Relaxed surfaces of Si4Ho14As13 (P-3m1)

Miller indices refer to the conventional cell with roughly a = 4.0 Å, c = 51.0 Å. A slab's termination, or an adsorbate's site, needn't be the most stable one. Unless it was free, the lattice is the bulk crystal's, which may come from another functional.

A (0001) slab (13 As, 14 Ho and 4 Si atoms), relaxed in r2SCAN:
31
Lattice="4.05 0 0 -2.025 3.5074 0 0 0 63.8725" pbc="T T F"
Si 0 0 7.579
Si 0 2.338 8.283
Ho 2.025 1.169 10.208
As 0 0 11.819
Ho 0 2.338 13.509
As 2.025 1.169 15.172
Ho 0 0 16.852
As 0 2.338 18.525
Ho 2.025 1.169 20.203
As 0 0 21.878
Ho 0 2.338 23.556
As 2.025 1.169 25.231
Ho 0 0 26.909
As 0 2.338 28.584
Ho 2.025 1.169 30.261
As 0 0 31.936
Ho 0 2.338 33.612
As 2.025 1.169 35.289
Ho 0 0 36.964
As 0 2.338 38.642
Ho 2.025 1.169 40.316
As 0 0 41.994
Ho 0 2.338 43.669
As 2.025 1.169 45.348
Ho 0 0 47.02
As 0 2.338 48.701
Ho 2.025 1.169 50.363
As 0 0 52.053
Ho 0 2.338 53.664
Si 2.025 1.169 55.589
Si 0 0 56.293

A (0001) slab with Si4 beyond the crystal's formula (13 As, 14 Ho and 8 Si atoms), relaxed in r2SCAN:
35
Lattice="4.05 0 0 -2.025 3.5074 0 0 0 69.8725" pbc="T T F"
Si 2.025 1.169 7.575
Si 0 0 8.116
Si 0 0 10.532
Si 0 2.338 11.295
Ho 2.025 1.169 13.221
As 0 0 14.819
Ho 0 2.338 16.535
As 2.025 1.169 18.176
Ho 0 0 19.866
As 0 2.338 21.528
Ho 2.025 1.169 23.208
As 0 0 24.879
Ho 0 2.338 26.557
As 2.025 1.169 28.231
Ho 0 0 29.908
As 0 2.338 31.584
Ho 2.025 1.169 33.26
As 0 0 34.936
Ho 0 2.338 36.612
As 2.025 1.169 38.289
Ho 0 0 39.964
As 0 2.338 41.641
Ho 2.025 1.169 43.316
As 0 0 44.993
Ho 0 2.338 46.664
As 2.025 1.169 48.345
Ho 0 0 50.007
As 0 2.338 51.696
Ho 2.025 1.169 53.338
As 0 0 55.054
Ho 0 2.338 56.651
Si 2.025 1.169 58.578
Si 0 0 59.34
Si 0 0 61.757
Si 0 2.338 62.297

A (0001) slab with Si4 beyond the crystal's formula (26 As, 28 Ho and 12 Si atoms), relaxed in r2SCAN:
66
Lattice="4.05 0 0 0 7.0148 0 0 0 69.8725" pbc="T T F"
Si 0 0.827 8.108
Si 2.025 1.962 8.763
Si 0 0.088 10.401
Si 2.025 3.453 10.644
Si 2.025 5.864 11.139
Si 0 2.342 11.463
Ho 2.025 1.181 13.19
Ho 0 4.665 13.193
As 2.025 3.52 14.823
As 0 7.006 14.811
Ho 0 2.342 16.531
Ho 2.025 5.849 16.526
As 2.025 1.175 18.169
As 0 4.679 18.179
Ho 0 0.003 19.87
Ho 2.025 3.513 19.868
As 0 2.341 21.528
As 2.025 5.851 21.525
Ho 2.025 1.174 23.212
Ho 0 4.68 23.213
As 0 0.003 24.88
As 2.025 3.511 24.878
Ho 0 2.341 26.56
Ho 2.025 5.849 26.559
As 2.025 1.172 28.231
As 0 4.678 28.232
Ho 0 0.002 29.909
Ho 2.025 3.509 29.909
As 0 2.339 31.584
As 2.025 5.847 31.583
Ho 2.025 1.17 33.26
Ho 0 4.677 33.26
As 0 0 34.936
As 2.025 3.507 34.936
Ho 0 2.338 36.612
Ho 2.025 5.845 36.612
As 2.025 1.168 38.289
As 0 4.676 38.289
Ho 2.025 3.506 39.963
Ho 0 7.013 39.963
As 0 2.336 41.641
As 2.025 5.843 41.642
Ho 2.025 1.166 43.313
Ho 0 4.674 43.313
As 2.025 3.504 44.994
As 0 7.012 44.992
Ho 0 2.335 46.659
Ho 2.025 5.841 46.661
As 2.025 1.164 48.347
As 0 4.674 48.344
Ho 2.025 3.501 50.004
Ho 0 7.012 50.003
As 0 2.336 51.694
As 2.025 5.84 51.703
Ho 2.025 1.166 53.347
Ho 0 4.673 53.341
As 2.025 3.494 55.049
As 0 0.009 55.062
Ho 0 2.35 56.679
Ho 2.025 5.833 56.682
Si 0 4.672 58.41
Si 2.025 1.151 58.734
Si 2.025 3.562 59.228
Si 0 6.927 59.472
Si 2.025 5.053 61.11
Si 0 6.188 61.765
